Relaxed crystal structures

InVMo2Se6 (P3m1), relaxed in r2SCAN:
{"group": "P3m1", "cell": {"a": 3.347, "c": 22.921}, "sites": [["V", "1a", 0, 0, 0], ["Se", "1b", "1/3", "2/3", 0.0683], ["In", "1b", "1/3", "2/3", 0.1941], ["Se", "1b", "1/3", "2/3", 0.3436], ["Mo", "1a", 0, 0, 0.4152], ["Se", "1b", "1/3", "2/3", 0.487], ["Se", "1a", 0, 0, 0.638], ["Mo", "1b", "1/3", "2/3", 0.7097], ["Se", "1a", 0, 0, 0.7816], ["Se", "1c", "2/3", "1/3", 0.9317]]}

In2V3Mo6S18 (P-1), relaxed in r2SCAN:
{"group": "P-1", "cell": {"a": 5.583, "b": 5.586, "c": 23.345, "alpha": 90.18, "beta": 90.61, "gamma": 119.96}, "sites": [["In", "2i", 0.3589, 0.6878, 0.849], ["V", "1a", 0, 0, 0], ["V", "2i", 0.3147, 0.629, 0.0003], ["Mo", "2i", 0.0099, 0.3402, 0.6383], ["Mo", "2i", 0.3238, 0.3267, 0.3617], ["Mo", "2i", 0.343, 0.0065, 0.6383], ["S", "2i", 0.0002, 0.3319, 0.0642], ["S", "2i", 0.0051, 0.6702, 0.5723], ["S", "2i", 0.0138, 0.6765, 0.7042], ["S", "2i", 0.3187, 0.9898, 0.2958], ["S", "2i", 0.328, 0.9963, 0.4277], ["S", "2i", 0.3311, 0.3226, 0.9359], ["S", "2i", 0.3386, 0.3368, 0.5723], ["S", "2i", 0.3398, 0.0011, 0.0584], ["S", "2i", 0.3476, 0.3428, 0.7042]]}

In2HfTi2Mo4S14 (P21), relaxed in r2SCAN:
{"group": "P2_1", "cell": {"a": 6.289, "b": 10.863, "c": 16.943, "beta": 90.52}, "sites": [["In", "2a", 0.2327, 0, 0.2006], ["In", "2a", 0.2527, 0.0001, 0.7965], ["Hf", "2a", 0.2302, 1, 0.9988], ["Ti", "2a", 0.2652, 0.34, 0.0009], ["Ti", "2a", 0.2653, 0.6601, 0.0009], ["Mo", "2a", 0.0002, 0.9162, 0.5], ["Mo", "2a", 0.2499, 0.166, 0.5], ["Mo", "2a", 0.25, 0.6661, 0.5], ["Mo", "2a", 0.4998, 0.9162, 0.5], ["S", "2a", 0.002, 0.083, 0.5925], ["S", "2a", 0.0025, 0.5829, 0.5924], ["S", "2a", 0.0775, 0.1692, 0.0818], ["S", "2a", 0.0775, 0.8308, 0.0819], ["S", "2a", 0.096, 0.5, 0.0875], ["S", "2a", 0.2477, 0.3328, 0.4074], ["S", "2a", 0.2478, 0.8328, 0.4076], ["S", "2a", 0.2522, 0.3329, 0.5925], ["S", "2a", 0.2523, 0.8327, 0.5925], ["S", "2a", 0.4157, 0.1687, 0.9159], ["S", "2a", 0.4157, 0.8313, 0.9159], ["S", "2a", 0.4205, 0.5, 0.9164], ["S", "2a", 0.4979, 0.0829, 0.4075], ["S", "2a", 0.4976, 0.5829, 0.4075]]}

In2HfTi2Mo4S14 (P312), relaxed in PBEsol:
{"group": "P312", "cell": {"a": 6.169, "c": 15.905}, "sites": [["Hf", "1a", 0, 0, 0], ["Ti", "1c", "1/3", "2/3", 0], ["Ti", "1e", "2/3", "1/3", 0], ["In", "2g", 0, 0, 0.2129], ["S", "6l", 0.3432, 0, 0.0896], ["Mo", "1f", "2/3", "1/3", 0.5], ["Mo", "3k", 0.1663, 0.8337, 0.5], ["S", "2h", "1/3", "2/3", 0.4006], ["S", "6l", 0.833, 0.1669, 0.4006]]}

Mn2MoIn (Fm-3m), relaxed in PBEsol:
{"group": "Fm-3m", "cell": {"a": 6.063}, "sites": [["In", "4a", 0, 0, 0], ["Mo", "4b", 0.5, 0.5, 0.5], ["Mn", "8c", 0.25, 0.25, 0.25]]}

Mn2MoIn (Fm-3m), relaxed in r2SCAN:
{"group": "Fm-3m", "cell": {"a": 6.376}, "sites": [["In", "4a", 0, 0, 0], ["Mo", "4b", 0.5, 0.5, 0.5], ["Mn", "8c", 0.25, 0.25, 0.25]]}

Mo3Mn8In (P-4m2), relaxed in r2SCAN:
{"group": "P-4m2", "cell": {"a": 4.97, "c": 6.977}, "sites": [["In", "1a", 0, 0, 0], ["Mo", "1c", 0.5, 0.5, 0.5], ["Mo", "2g", 0, 0.5, 0.2685], ["Mn", "4j", 0.2479, 0, 0.3733], ["Mn", "4k", 0.2604, 0.5, 0.8635]]}

MoCrInC (P-6m2), relaxed in PBEsol:
{"group": "P-6m2", "cell": {"a": 3.037, "c": 13.397}, "sites": [["In", "1e", "2/3", "1/3", 0], ["Mo", "2h", "1/3", "2/3", 0.1769], ["C", "2g", 0, 0, 0.2655], ["Cr", "2i", "2/3", "1/3", 0.332], ["In", "1d", "1/3", "2/3", 0.5]]}

Mo3Mn6InSi2 (Immm), relaxed in r2SCAN:
{"group": "Immm", "cell": {"a": 3.908, "b": 11.847, "c": 7.44}, "sites": [["In", "2a", 0, 0, 0], ["Si", "4g", 0, 0.3324, 0], ["Mo", "2c", 0.5, 0.5, 0], ["Mo", "4h", 0, 0.3261, 0.5], ["Mn", "4j", 0.5, 0, 0.2653], ["Mn", "8l", 0, 0.1698, 0.2572]]}

Mo3Mn6InSi2 (Immm), no spin, relaxed in r2SCAN:
{"group": "Immm", "cell": {"a": 4.135, "b": 12.386, "c": 5.877}, "sites": [["In", "2a", 0, 0, 0], ["Si", "4g", 0, 0.3336, 0], ["Mo", "2c", 0.5, 0.5, 0], ["Mo", "4h", 0, 0.3308, 0.5], ["Mn", "4j", 0.5, 0, 0.2676], ["Mn", "8l", 0, 0.1725, 0.2574]]}

Ti2Mo3Mn6In (Immm), relaxed in r2SCAN:
{"group": "Immm", "cell": {"a": 4.43, "b": 13.113, "c": 6.254}, "sites": [["In", "2a", 0, 0, 0], ["Ti", "4g", 0, 0.3324, 0], ["Mo", "2c", 0.5, 0.5, 0], ["Mo", "4h", 0, 0.3363, 0.5], ["Mn", "4j", 0.5, 0, 0.2758], ["Mn", "8l", 0, 0.175, 0.2669]]}

Ti2WMo2Mn6In (Immm), relaxed in r2SCAN:
{"group": "Immm", "cell": {"a": 4.408, "b": 13.055, "c": 6.277}, "sites": [["In", "2a", 0, 0, 0], ["Ti", "4g", 0, 0.3335, 0], ["W", "2c", 0.5, 0.5, 0], ["Mo", "4h", 0, 0.3362, 0.5], ["Mn", "4j", 0.5, 0, 0.2764], ["Mn", "8l", 0, 0.1743, 0.2675]]}
